Relaxed point defects in ZrTi2O6 (P1)

Each is one defect in a periodic cell, named by the atoms that it adds and removes. Nearby atoms may have rearranged, and its site needn't be the most stable one. Unless it was free, the lattice is the bulk crystal's, which may come from another functional.

One interstitial Se atom (O96SeTi32Zr16, charge +3, atomic moments summing to 0.8 μB), relaxed in HSE06:
145
Lattice="9.4365 -5.5436 0.0237 9.449 5.5445 0.0254 0.274 0.0124 14.9991" pbc="T T T"
Zr 4.624 0.143 0.079
O 10.584 -1.764 0.83
O 5.776 -1.7 0.845
O 15.464 -1.685 0.816
O 10.539 3.798 0.839
O 10.722 -4.492 0.911
O 6.244 1.082 0.918
O 10.849 1.124 0.989
O 15.578 1.174 0.971
O 3.559 1.786 1.125
O 8.272 -3.111 1.58
O 13.007 2.27 1.605
O 8.493 -0.383 1.739
O 8.209 2.504 1.669
O 3.639 -0.593 1.782
O 13.111 -0.45 1.834
O 17.728 -0.407 1.797
Ti 4.76 -2.11 2.445
Ti 2.451 0.705 2.396
Ti 6.896 3.819 2.429
Ti 9.617 -2.018 2.468
Ti 7.215 0.694 2.546
Ti 16.7 1.166 2.545
Ti 9.743 3.481 2.469
Se 13.408 -1.985 2.618
Ti 11.801 0.91 2.609
O 1.177 -0.499 3.202
O 5.942 -0.426 3.244
O 10.846 -3.128 3.32
O 10.689 -0.432 3.258
O 15.543 -0.296 3.336
O 6.11 -3.089 3.411
O 6.263 2.395 3.437
O 10.831 2.369 3.433
O 3.482 1.2 3.946
O 8.396 3.792 4.017
O 8.244 -4.328 4.131
O 3.776 -1.748 4.136
O 8.528 -1.732 4.127
O 8.232 1.097 4.128
O 12.95 1.18 4.118
O 13.067 -1.582 4.255
Zr 4.811 -0.022 4.907
Zr 9.518 5.416 4.948
Zr 9.605 -0.052 5.002
Zr 14.36 0.061 5.026
Ti 11.782 -2.936 5.128
Ti 7.282 -2.754 5.09
Ti 7.229 2.621 5.148
Ti 12.014 2.718 5.158
O 10.899 -4.442 5.806
O 6.198 1.154 5.846
O 6.007 -1.653 5.928
O 10.701 -1.727 5.946
O 15.423 -1.697 5.919
O 10.987 1.145 5.864
O 15.696 1.224 5.887
O 10.702 3.821 5.919
O 13.039 -3.204 6.599
O 3.807 -0.517 6.615
O 8.358 -3.175 6.664
O 17.948 -0.561 6.661
O 8.538 -0.531 6.669
O 13.311 -0.484 6.671
O 8.381 2.31 6.655
O 13.104 2.348 6.669
Ti 4.875 -2.005 7.513
Ti 14.265 -2.037 7.512
Ti 9.495 -2.026 7.617
Zr 11.942 0.65 7.616
Zr 2.484 0.652 7.569
Zr 7.209 0.658 7.593
Zr 16.663 0.671 7.61
Ti 9.566 3.497 7.582
O 10.803 -3.167 8.35
O 6.084 -3.15 8.375
O 1.01 -0.446 8.376
O 5.747 -0.442 8.416
O 10.461 -0.421 8.447
O 15.211 -0.445 8.449
O 6.085 2.392 8.358
O 10.838 2.386 8.394
O 3.671 -1.667 9.088
O 8.36 -1.684 9.133
O 13.085 -1.66 9.077
O 8.389 3.843 9.119
O 3.548 1.123 9.224
O 8.264 -4.427 9.264
O 8.261 1.114 9.275
O 12.99 1.119 9.312
Ti 11.864 -2.749 9.926
Ti 7.121 -2.794 9.982
Ti 4.786 -0.041 10.027
Ti 7.135 2.763 9.973
Ti 11.936 2.766 9.976
Ti 14.278 -0.058 10.069
Ti 18.958 -0.05 10.073
Ti 9.54 -0.003 10.079
O 10.586 -1.645 10.743
O 10.63 3.885 10.744
O 5.88 -1.663 10.776
O 15.285 -1.692 10.797
O 10.691 -4.427 10.851
O 6 1.093 10.882
O 15.468 1.09 10.895
O 10.704 1.152 10.967
O 12.76 -3.162 11.528
O 8.068 -3.194 11.59
O 3.714 -0.42 11.575
O 8.448 -0.412 11.637
O 8.066 2.355 11.584
O 12.826 2.376 11.627
O 13.184 -0.405 11.668
O 17.897 -0.421 11.658
Ti 2.438 0.712 12.349
Ti 7.17 0.706 12.401
Ti 16.676 0.733 12.445
Zr 9.624 3.318 12.439
Zr 9.563 -2.154 12.457
Zr 14.202 -2.18 12.518
Zr 4.833 -2.079 12.514
Ti 11.958 0.749 12.457
O 1.281 -0.491 13.21
O 10.789 -0.503 13.245
O 15.447 -0.457 13.273
O 5.979 -0.401 13.301
O 10.85 -3.363 13.443
O 6.149 -3.275 13.492
O 6.177 2.237 13.469
O 10.927 2.204 13.542
O 3.629 1.181 13.764
O 8.284 -4.393 13.987
O 8.39 1.129 13.96
O 13.079 1.148 14.047
O 8.536 -1.658 14.201
O 3.773 -1.62 14.241
O 8.575 3.82 14.169
O 13.278 -1.681 14.297
Ti 7.38 2.532 14.835
Ti 12.013 -3.007 14.905
Ti 7.26 -2.804 14.952
Zr 9.777 -0.017 14.96
Zr 14.5 0.03 14.967
Zr 19.068 -0.023 14.952
Ti 12.102 2.645 14.992

One interstitial Se atom (O96SeTi32Zr16, charge +2), relaxed in HSE06:
145
Lattice="9.4365 -5.5436 0.0237 9.449 5.5445 0.0254 0.274 0.0124 14.9991" pbc="T T T"
Zr 4.622 0.116 0.084
O 15.457 -1.66 0.712
O 10.585 -1.767 0.826
O 5.779 -1.701 0.847
O 10.711 -4.486 0.919
O 6.241 1.074 0.921
O 10.496 3.792 0.854
O 10.829 1.137 0.976
O 15.582 1.192 0.983
O 3.581 1.68 1.082
O 8.277 -3.114 1.582
O 12.987 2.3 1.597
O 8.496 -0.383 1.743
O 8.122 2.518 1.695
O 3.634 -0.628 1.801
O 17.677 -0.42 1.793
O 13.184 -0.312 1.825
Ti 2.466 0.686 2.393
Ti 6.662 3.773 2.439
Ti 4.769 -2.124 2.462
Ti 9.633 -2.036 2.464
Ti 7.218 0.689 2.547
Ti 16.729 1.112 2.541
Ti 9.657 3.483 2.498
Se 13.421 -1.932 2.55
Ti 11.816 0.915 2.582
O 1.146 -0.497 3.195
O 5.944 -0.444 3.244
O 10.713 -0.438 3.244
O 10.821 -3.144 3.345
O 6.117 -3.093 3.418
O 15.569 -0.257 3.381
O 10.804 2.381 3.419
O 6.235 2.318 3.502
O 3.468 1.172 3.949
O 8.369 3.795 4.046
O 8.257 -4.317 4.134
O 3.782 -1.748 4.149
O 8.529 -1.727 4.125
O 8.251 1.095 4.131
O 12.931 1.196 4.123
O 13.118 -1.598 4.255
Zr 4.83 -0.005 4.906
Zr 9.624 -0.061 4.984
Zr 14.333 0.058 5.024
Zr 9.534 5.435 4.955
Ti 11.814 -2.912 5.091
Ti 7.274 -2.759 5.061
Ti 12.004 2.723 5.14
Ti 7.246 2.623 5.153
O 10.912 -4.431 5.804
O 6.012 -1.654 5.927
O 10.717 -1.73 5.94
O 15.435 -1.695 5.944
O 6.214 1.142 5.871
O 10.983 1.148 5.866
O 15.69 1.219 5.885
O 10.701 3.828 5.921
O 13.056 -3.203 6.595
O 3.819 -0.51 6.613
O 8.359 -3.174 6.66
O 17.958 -0.552 6.671
O 8.558 -0.528 6.663
O 13.309 -0.485 6.684
O 8.389 2.311 6.674
O 13.1 2.354 6.664
Ti 4.876 -2.004 7.497
Ti 14.281 -2.044 7.504
Ti 9.498 -2.03 7.597
Zr 7.226 0.644 7.602
Zr 2.489 0.662 7.554
Zr 11.938 0.658 7.617
Zr 16.655 0.674 7.601
Ti 9.563 3.503 7.583
O 10.806 -3.164 8.346
O 6.084 -3.149 8.373
O 1.02 -0.436 8.378
O 5.753 -0.445 8.419
O 6.092 2.385 8.365
O 10.843 2.392 8.396
O 10.467 -0.421 8.451
O 15.219 -0.449 8.46
O 3.675 -1.668 9.085
O 8.357 -1.682 9.122
O 13.092 -1.66 9.084
O 8.395 3.844 9.127
O 3.549 1.122 9.221
O 8.264 -4.424 9.26
O 8.269 1.114 9.283
O 12.993 1.115 9.313
Ti 11.871 -2.746 9.919
Ti 7.124 -2.793 9.976
Ti 4.789 -0.042 10.027
Ti 7.132 2.761 9.979
Ti 11.943 2.771 9.974
Ti 14.275 -0.069 10.075
Ti 9.547 -0.005 10.084
Ti 18.963 -0.041 10.066
O 10.586 -1.646 10.742
O 10.641 3.896 10.742
O 5.876 -1.672 10.777
O 15.278 -1.708 10.807
O 10.686 -4.417 10.859
O 6.007 1.084 10.881
O 15.47 1.084 10.892
O 10.708 1.156 10.963
O 12.762 -3.158 11.516
O 8.064 -3.19 11.592
O 3.715 -0.423 11.573
O 8.454 -0.417 11.638
O 8.075 2.352 11.582
O 12.833 2.377 11.622
O 13.18 -0.407 11.675
O 17.901 -0.419 11.652
Ti 2.444 0.719 12.353
Ti 7.179 0.706 12.414
Ti 16.672 0.728 12.443
Zr 9.624 3.332 12.431
Zr 9.571 -2.163 12.457
Zr 14.195 -2.197 12.545
Zr 4.835 -2.085 12.52
Ti 11.958 0.753 12.46
O 1.282 -0.474 13.22
O 10.786 -0.497 13.238
O 15.442 -0.458 13.244
O 5.984 -0.413 13.294
O 6.134 -3.298 13.511
O 10.873 -3.347 13.451
O 6.198 2.233 13.455
O 10.925 2.224 13.529
O 3.662 1.211 13.726
O 8.286 -4.401 13.986
O 8.393 1.117 13.964
O 13.059 1.165 14.042
O 8.539 -1.67 14.198
O 3.761 -1.609 14.238
O 8.587 3.812 14.163
O 13.277 -1.672 14.319
Ti 7.385 2.54 14.848
Ti 12.037 -3.022 14.924
Zr 14.508 0.076 14.949
Ti 7.267 -2.808 14.971
Zr 9.776 -0.033 14.962
Zr 19.057 -0.033 14.974
Ti 12.065 2.668 15.003

One interstitial Se atom (O96SeTi32Zr16, charge +1, atomic moments summing to 0.9 μB), loosely relaxed in HSE06:
145
Lattice="9.4365 -5.5436 0.0237 9.449 5.5445 0.0254 0.274 0.0124 14.9991" pbc="T T T"
Zr 4.611 0.115 0.093
O 15.468 -1.654 0.698
O 10.582 -1.769 0.805
O 5.776 -1.703 0.846
O 10.713 -4.513 0.882
O 6.222 1.079 0.922
O 10.487 3.779 0.855
O 10.825 1.13 0.977
O 15.571 1.191 0.981
O 3.566 1.691 1.088
O 8.266 -3.119 1.565
O 12.979 2.305 1.598
O 8.479 -0.37 1.728
O 8.117 2.513 1.69
O 3.631 -0.621 1.8
O 17.668 -0.42 1.789
O 13.176 -0.31 1.799
Ti 2.442 0.703 2.388
Ti 6.659 3.774 2.438
Ti 4.761 -2.115 2.462
Ti 9.636 -2.051 2.466
Ti 16.722 1.114 2.543
Ti 9.651 3.477 2.511
Se 13.449 -1.919 2.554
Ti 7.218 0.693 2.551
Ti 11.819 0.905 2.577
O 10.781 -3.201 3.237
O 1.142 -0.507 3.187
O 10.73 -0.46 3.25
O 5.937 -0.444 3.245
O 6.11 -3.093 3.419
O 15.564 -0.252 3.378
O 10.799 2.37 3.418
O 6.225 2.323 3.501
O 3.458 1.168 3.954
O 8.363 3.789 4.037
O 8.251 -4.314 4.127
O 3.778 -1.745 4.144
O 8.534 -1.732 4.119
O 8.246 1.089 4.123
O 12.931 1.201 4.112
O 13.21 -1.557 4.246
Zr 4.827 -0.002 4.911
Zr 9.628 -0.07 4.99
Zr 14.337 0.082 5.029
Zr 9.551 5.458 4.961
Ti 11.852 -2.9 5.058
Ti 7.282 -2.757 5.067
Ti 12.002 2.722 5.137
Ti 7.242 2.634 5.153
O 10.886 -4.476 5.844
O 6.008 -1.656 5.922
O 6.218 1.14 5.868
O 10.986 1.152 5.859
O 15.714 1.227 5.89
O 10.695 3.81 5.912
O 10.688 -1.679 5.99
O 15.463 -1.684 5.951
O 3.815 -0.528 6.611
O 8.363 -3.168 6.659
O 13.13 -3.235 6.671
O 17.965 -0.553 6.674
O 8.536 -0.514 6.659
O 13.32 -0.49 6.683
O 8.392 2.312 6.673
O 13.112 2.338 6.653
Ti 14.277 -2.063 7.491
Ti 4.874 -2.008 7.494
Ti 9.547 -2.018 7.536
Zr 2.491 0.677 7.534
Zr 11.936 0.644 7.605
Zr 7.22 0.651 7.609
Zr 16.671 0.677 7.606
Ti 9.566 3.506 7.571
O 10.815 -3.158 8.356
O 6.091 -3.14 8.373
O 1.028 -0.439 8.385
O 5.743 -0.443 8.42
O 6.109 2.385 8.381
O 10.847 2.39 8.388
O 10.465 -0.41 8.462
O 15.235 -0.425 8.478
O 3.68 -1.68 9.089
O 8.358 -1.659 9.126
O 13.099 -1.655 9.095
O 8.401 3.851 9.128
O 8.274 -4.413 9.268
O 3.54 1.114 9.251
O 8.272 1.122 9.29
O 12.988 1.112 9.306
Ti 11.878 -2.744 9.918
Ti 7.148 -2.766 9.958
Ti 4.781 -0.043 10.031
Ti 7.137 2.769 9.975
Ti 11.942 2.76 9.966
Ti 14.282 -0.066 10.067
Ti 9.538 -0.012 10.082
Ti 18.972 -0.044 10.06
O 10.588 -1.649 10.748
O 10.645 3.89 10.743
O 5.879 -1.671 10.783
O 15.281 -1.706 10.811
O 10.684 -4.42 10.869
O 6 1.084 10.89
O 15.465 1.084 10.903
O 10.703 1.154 10.968
O 12.76 -3.158 11.527
O 8.063 -3.185 11.594
O 3.711 -0.428 11.582
O 8.449 -0.418 11.645
O 8.074 2.348 11.589
O 12.832 2.372 11.624
O 13.178 -0.408 11.68
O 17.902 -0.423 11.651
Ti 2.44 0.715 12.357
Ti 7.171 0.703 12.416
Ti 16.672 0.728 12.429
Zr 9.625 3.327 12.424
Zr 9.57 -2.163 12.456
Zr 14.197 -2.197 12.542
Zr 4.837 -2.089 12.515
Ti 11.958 0.749 12.455
O 1.277 -0.479 13.221
O 10.781 -0.497 13.237
O 15.447 -0.461 13.238
O 5.98 -0.416 13.301
O 10.873 -3.345 13.443
O 6.124 -3.309 13.517
O 6.191 2.228 13.456
O 10.919 2.22 13.533
O 3.66 1.202 13.733
O 8.281 -4.404 13.984
O 8.387 1.106 13.969
O 13.053 1.16 14.046
O 8.532 -1.674 14.197
O 3.757 -1.618 14.236
O 8.586 3.799 14.156
O 13.279 -1.677 14.31
Ti 12.029 -3.018 14.923
Zr 14.512 0.076 14.938
Ti 7.378 2.534 14.853
Ti 7.266 -2.811 14.976
Zr 9.775 -0.038 14.964
Zr 19.04 -0.048 14.974
Ti 12.058 2.67 15.008

One interstitial Se atom (O96SeTi32Zr16), relaxed in HSE06:
145
Lattice="9.4365 -5.5436 0.0237 9.449 5.5445 0.0254 0.274 0.0124 14.9991" pbc="T T T"
O 5.795 -1.688 0.808
O 10.491 -1.722 0.81
O 15.5 -1.675 0.764
O 10.542 3.867 0.824
O 10.806 -4.414 0.928
O 6.3 1.058 0.9
O 10.798 1.204 0.944
O 15.569 1.2 0.937
O 3.767 1.759 0.867
O 8.266 -3.128 1.551
O 13.084 -0.115 1.643
O 12.93 2.456 1.618
O 8.212 2.527 1.65
O 3.752 -0.47 1.82
O 8.468 -0.386 1.761
O 17.712 -0.376 1.779
Se 13.218 -2.587 2.37
Ti 4.712 -2.024 2.424
Ti 2.567 0.902 2.416
Ti 6.884 3.818 2.396
Ti 9.621 -2.011 2.486
Ti 11.895 0.822 2.507
Ti 16.662 1.172 2.524
Ti 9.786 3.537 2.527
Ti 7.211 0.718 2.559
O 1.177 -0.468 3.201
O 10.667 -0.48 3.239
O 5.953 -0.391 3.277
O 15.512 -0.304 3.26
O 6.101 -3.063 3.365
O 6.31 2.405 3.45
O 10.83 2.394 3.433
O 10.66 -3.21 3.465
O 8.405 3.812 4.012
O 8.167 -4.351 4.13
O 3.783 -1.793 4.147
O 8.469 -1.739 4.135
O 8.257 1.106 4.144
O 12.907 1.127 4.127
O 13.002 -1.764 4.259
O 3.304 0.996 4.265
Zr 14.264 -0.141 4.904
Zr 9.573 5.507 4.926
Ti 7.197 -2.799 5.032
Zr 4.817 -0.074 4.966
Zr 9.612 -0.094 4.978
Ti 11.827 -2.916 5.076
Ti 7.26 2.624 5.128
Ti 11.979 2.682 5.095
O 6.208 1.14 5.848
O 15.586 1.141 5.81
O 5.967 -1.699 5.94
O 15.419 -1.736 5.924
O 10.951 1.136 5.859
O 10.694 3.825 5.904
O 10.789 -4.403 5.951
O 10.671 -1.723 5.991
O 8.28 -3.184 6.643
O 17.947 -0.555 6.635
O 13.027 -3.203 6.686
O 3.799 -0.535 6.676
O 8.525 -0.53 6.666
O 13.299 -0.502 6.673
O 8.381 2.31 6.67
O 13.05 2.354 6.676
Ti 9.487 -2.055 7.54
Ti 14.239 -2.053 7.517
Ti 4.813 -2.044 7.527
Zr 16.594 0.662 7.516
Ti 9.567 3.519 7.523
Zr 7.199 0.646 7.593
Zr 11.929 0.642 7.591
Zr 2.463 0.664 7.566
O 6.056 -3.174 8.363
O 10.767 -3.162 8.384
O 1.006 -0.454 8.389
O 5.744 -0.453 8.424
O 10.454 -0.429 8.442
O 6.083 2.378 8.361
O 10.818 2.383 8.381
O 15.204 -0.453 8.453
O 3.658 -1.688 9.107
O 8.346 -1.689 9.115
O 13.076 -1.661 9.093
O 8.385 3.844 9.111
O 8.225 -4.448 9.215
O 3.536 1.114 9.247
O 8.251 1.112 9.277
O 12.982 1.103 9.286
Ti 7.133 -2.806 9.948
Ti 11.842 -2.746 9.925
Ti 7.143 2.771 9.944
Ti 4.781 -0.049 10.025
Ti 18.928 -0.026 10.046
Ti 11.887 2.753 9.967
Ti 14.265 -0.056 10.062
Ti 9.547 -0.013 10.058
O 10.67 -4.416 10.846
O 5.873 -1.685 10.762
O 15.278 -1.704 10.782
O 10.577 -1.638 10.755
O 10.625 3.888 10.751
O 5.99 1.094 10.891
O 10.718 1.136 10.931
O 15.459 1.085 10.896
O 12.751 -3.148 11.514
O 8.083 -3.19 11.557
O 3.709 -0.434 11.572
O 8.453 -0.404 11.626
O 17.895 -0.41 11.641
O 8.07 2.372 11.571
O 12.83 2.36 11.589
O 13.179 -0.404 11.664
Ti 2.447 0.731 12.347
Ti 7.197 0.728 12.384
Zr 9.552 -2.151 12.466
Zr 14.225 -2.208 12.505
Zr 4.824 -2.116 12.487
Ti 16.655 0.731 12.453
Ti 11.967 0.758 12.468
Zr 9.594 3.376 12.452
O 15.467 -0.473 13.219
O 1.272 -0.438 13.227
O 6.017 -0.429 13.245
O 10.775 -0.459 13.251
O 6.168 -3.281 13.461
O 10.872 -3.303 13.458
O 6.191 2.221 13.476
O 10.95 2.281 13.484
O 3.655 1.204 13.685
O 8.425 1.161 13.927
O 8.311 -4.38 13.974
O 13.091 1.2 14.016
O 3.793 -1.59 14.218
O 8.509 -1.635 14.18
O 13.277 -1.641 14.243
O 8.589 3.866 14.183
Ti 7.419 2.547 14.849
Ti 12.057 -2.933 14.924
Ti 7.273 -2.806 14.949
Zr 9.762 -0.011 14.996
Zr 14.479 0.034 14.981
Zr 19.108 0.039 15.004
Zr 4.971 0.107 14.99
Ti 12.053 2.699 14.99

One interstitial Se atom (O96SeTi32Zr16, charge -1, atomic moments summing to 0.8 μB), loosely relaxed in HSE06:
145
Lattice="9.4365 -5.5436 0.0237 9.449 5.5445 0.0254 0.274 0.0124 14.9991" pbc="T T T"
Zr 4.729 0.073 0.047
Zr 14.126 0.029 0.09
Ti 7.063 2.735 0.075
Ti 11.835 2.678 0.071
Ti 11.867 -2.982 0.165
O 10.408 -1.679 0.703
O 5.824 -1.749 0.818
O 6.4 1.028 0.802
O 10.567 3.781 0.828
O 10.973 -4.564 0.919
O 15.201 -1.774 0.903
O 10.944 1.082 0.945
O 15.632 1.073 0.918
O 4.088 1.755 1.15
O 8.207 -3.16 1.513
O 8.45 -0.223 1.642
O 13.088 2.199 1.553
O 8.286 2.458 1.595
O 3.722 -0.666 1.736
O 13.154 -0.51 1.838
O 17.944 -0.355 1.776
Ti 9.256 -1.772 2.129
O 12.05 -2.75 2.249
Ti 4.8 -2.157 2.414
Ti 13.967 -2.237 2.44
Ti 2.662 0.737 2.445
Ti 16.624 0.722 2.533
Ti 7.099 0.905 2.534
Ti 9.597 3.511 2.505
Ti 11.861 0.722 2.576
O 1.318 -0.592 3.233
O 5.969 -0.415 3.18
O 10.615 -0.425 3.244
O 15.436 -0.45 3.275
O 6.071 2.373 3.335
O 6.092 -3.182 3.366
O 10.842 2.334 3.369
Se 10.491 -3.241 3.606
O 8.142 -4.451 4.145
O 3.814 -1.821 4.112
O 8.353 -1.671 4.128
O 3.559 1.12 4.072
O 12.903 1.087 4.133
O 8.207 1.174 4.098
O 8.535 3.806 4.14
O 13.28 -1.807 4.249
Ti 7.206 -2.855 4.947
Zr 4.911 -0.104 4.928
Zr 14.357 -0.067 4.941
Zr 0.275 -0.034 4.898
Zr 9.538 -0.062 4.964
Ti 7.218 2.725 4.968
Ti 11.939 2.689 4.996
Ti 12.12 -2.735 5.412
O 6.231 1.146 5.809
O 10.912 1.153 5.837
O 5.998 -1.736 5.916
O 15.635 1.147 5.895
O 10.76 3.836 5.927
O 11.069 -4.41 5.977
O 15.488 -1.7 5.96
O 10.774 -1.63 6.064
O 8.383 -3.171 6.642
O 3.862 -0.552 6.632
O 13.075 2.327 6.649
O 8.351 2.383 6.625
O 13.263 -0.576 6.653
O 8.559 -0.503 6.697
O 18.073 -0.476 6.673
O 13.199 -3.266 6.837
Ti 4.829 -2.074 7.483
Ti 9.529 3.518 7.51
Ti 9.533 -2.045 7.595
Ti 14.353 -1.968 7.612
Zr 7.202 0.698 7.564
Zr 11.907 0.653 7.554
Zr 16.708 0.705 7.562
Zr 2.545 0.559 7.665
O 6.105 -3.151 8.377
O 10.833 -3.174 8.415
O 5.765 -0.423 8.424
O 6.125 2.398 8.384
O 10.812 2.382 8.375
O 1.04 -0.465 8.477
O 10.495 -0.433 8.49
O 15.24 -0.41 8.459
O 3.627 -1.657 9.076
O 8.394 -1.7 9.147
O 8.38 3.862 9.102
O 13.139 -1.663 9.162
O 8.269 -4.439 9.282
O 3.565 1.122 9.335
O 8.278 1.104 9.267
O 12.989 1.106 9.267
Ti 7.165 -2.802 9.982
Ti 11.875 -2.761 9.982
Ti 7.168 2.788 9.984
Ti 11.847 2.778 9.956
Ti 4.847 -0.05 10.057
Ti 9.527 -0.028 10.101
Ti 14.249 -0.033 10.075
Ti 9.53 5.491 10.112
O 5.877 -1.678 10.765
O 10.584 -1.692 10.802
O 15.313 -1.677 10.82
O 10.575 3.835 10.818
O 10.698 -4.436 10.939
O 6.023 1.112 10.9
O 10.74 1.118 10.927
O 15.46 1.098 10.925
O 8.103 2.384 11.548
O 8.095 -3.179 11.585
O 12.773 -3.15 11.622
O 3.744 -0.401 11.628
O 12.812 2.383 11.59
O 8.455 -0.387 11.661
O 13.202 -0.392 11.668
O 17.88 -0.417 11.697
Ti 11.989 0.777 12.447
Zr 4.829 -2.116 12.5
Ti 2.498 0.747 12.452
Ti 16.629 0.739 12.485
Ti 7.203 0.772 12.451
Zr 9.594 -2.216 12.556
Zr 14.262 -2.162 12.574
Zr 9.551 3.32 12.585
O 1.314 -0.511 13.24
O 10.789 -0.482 13.207
O 6.016 -0.405 13.262
O 15.441 -0.432 13.335
O 6.188 -3.266 13.455
O 6.211 2.29 13.499
O 10.887 -3.373 13.606
O 10.916 2.163 13.587
O 8.361 -4.316 13.945
O 3.652 1.174 13.883
O 8.44 1.34 13.857
O 13.117 1.174 13.979
O 3.812 -1.635 14.219
O 8.493 -1.571 14.18
O 8.534 3.972 14.243
O 13.236 -1.678 14.311
Zr 9.792 0.203 14.829
Zr 9.724 -5.455 14.949
Ti 7.321 -2.835 14.949

One interstitial Se atom (O96SeTi32Zr16, charge -2), loosely relaxed in HSE06:
145
Lattice="9.4365 -5.5436 0.0237 9.449 5.5445 0.0254 0.274 0.0124 14.9991" pbc="T T T"
Ti 11.929 -2.977 0.081
Zr 4.731 0.057 0.075
Ti 7.08 2.722 0.112
Ti 11.798 2.705 0.06
O 10.433 -1.625 0.533
O 5.817 -1.745 0.835
O 6.435 0.977 0.799
O 10.548 3.802 0.834
O 10.959 -4.519 0.896
O 15.195 -1.778 0.893
O 10.929 1.109 0.945
O 15.643 1.088 0.926
O 4.097 1.71 1.202
O 8.31 -3.16 1.472
O 13.054 2.241 1.57
O 8.304 2.384 1.569
O 8.521 -0.344 1.701
O 3.698 -0.645 1.773
O 13.187 -0.415 1.789
O 17.896 -0.381 1.804
O 12.043 -2.55 2.053
Ti 9.55 -1.837 2.072
Ti 4.747 -2.117 2.409
Ti 13.895 -2.146 2.38
Ti 2.658 0.893 2.416
Ti 7.162 0.831 2.526
Ti 16.563 0.686 2.567
Ti 11.875 0.764 2.573
Ti 9.633 3.533 2.561
O 1.271 -0.626 3.23
O 10.663 -0.467 3.234
O 15.36 -0.5 3.248
O 5.976 -0.427 3.197
O 6.073 -3.191 3.348
O 6.118 2.34 3.336
O 10.847 2.307 3.38
Se 10.359 -3.427 3.703
O 3.796 -1.822 4.136
O 8.227 1.13 4.106
O 12.911 1.082 4.134
O 3.576 1.156 4.066
O 8.521 3.773 4.136
O 7.971 -4.557 4.198
O 13.237 -1.814 4.211
O 8.332 -1.706 4.219
Ti 7.164 -2.882 4.909
Zr 0.218 -0.058 4.925
Zr 4.895 -0.112 4.922
Ti 7.143 2.678 4.886
Zr 9.552 -0.131 4.959
Zr 14.343 -0.095 4.965
Ti 11.939 2.67 5.038
Ti 12.099 -2.829 5.33
O 6.229 1.122 5.804
O 10.921 1.116 5.836
O 5.98 -1.741 5.929
O 15.458 -1.733 5.93
O 10.736 3.805 5.926
O 11.094 -4.497 5.996
O 10.773 -1.69 6.042
O 15.558 1.15 5.951
O 3.874 -0.552 6.642
O 8.391 -3.202 6.661
O 13.261 -0.564 6.665
O 8.583 -0.513 6.711
O 18.04 -0.499 6.699
O 13.052 2.342 6.659
O 8.358 2.357 6.662
O 13.178 -3.263 6.809
Ti 4.845 -2.062 7.48
Ti 9.503 3.486 7.502
Ti 9.549 -2.076 7.569
Ti 14.327 -1.988 7.61
Zr 7.214 0.689 7.555
Zr 11.909 0.659 7.572
Zr 16.692 0.714 7.573
Zr 2.55 0.545 7.689
O 10.845 -3.184 8.422
O 6.107 -3.141 8.397
O 5.776 -0.43 8.433
O 6.119 2.391 8.373
O 10.817 2.378 8.387
O 1.04 -0.471 8.487
O 10.509 -0.445 8.491
O 15.237 -0.42 8.456
O 8.406 -1.7 9.148
O 3.622 -1.633 9.087
O 8.385 3.86 9.119
O 13.138 -1.663 9.161
O 8.266 -4.438 9.295
O 3.596 1.135 9.337
O 8.276 1.1 9.267
O 13.009 1.117 9.267
Ti 7.175 -2.782 9.984
Ti 11.877 -2.761 9.999
Ti 7.172 2.781 9.97
Ti 11.844 2.792 9.967
Ti 4.839 -0.053 10.068
Ti 9.535 -0.029 10.089
Ti 14.26 -0.019 10.074
Ti 9.535 5.494 10.101
O 5.886 -1.671 10.783
O 10.594 -1.684 10.816
O 15.325 -1.662 10.801
O 10.577 3.841 10.837
O 10.731 -4.444 10.917
O 6.02 1.126 10.914
O 10.754 1.122 10.906
O 15.471 1.114 10.933
O 8.097 2.401 11.542
O 8.111 -3.157 11.592
O 12.806 -3.147 11.61
O 3.747 -0.397 11.636
O 12.824 2.394 11.587
O 8.455 -0.368 11.652
O 13.207 -0.379 11.665
O 17.897 -0.394 11.708
Ti 11.982 0.789 12.441
Zr 14.305 -2.165 12.54
Zr 4.845 -2.121 12.52
Ti 2.478 0.751 12.456
Ti 7.19 0.783 12.453
Ti 16.655 0.782 12.485
Zr 9.584 -2.159 12.576
Zr 9.52 3.357 12.596
O 10.746 -0.399 13.207
O 1.293 -0.46 13.269
O 6.014 -0.401 13.272
O 15.477 -0.429 13.307
O 6.195 -3.276 13.486
O 10.945 -3.308 13.528
O 6.209 2.281 13.513
O 10.931 2.235 13.567
O 8.453 1.387 13.831
O 3.663 1.172 13.898
O 8.393 -4.277 13.95
O 13.108 1.194 13.979
O 3.816 -1.622 14.235
O 8.459 -1.523 14.183
O 13.283 -1.657 14.281
O 8.515 3.991 14.268
Zr 9.737 0.24 14.873
Zr 9.682 -5.447 15.014
Ti 7.371 -2.818 15.015
Zr 14.438 0.079 15.022
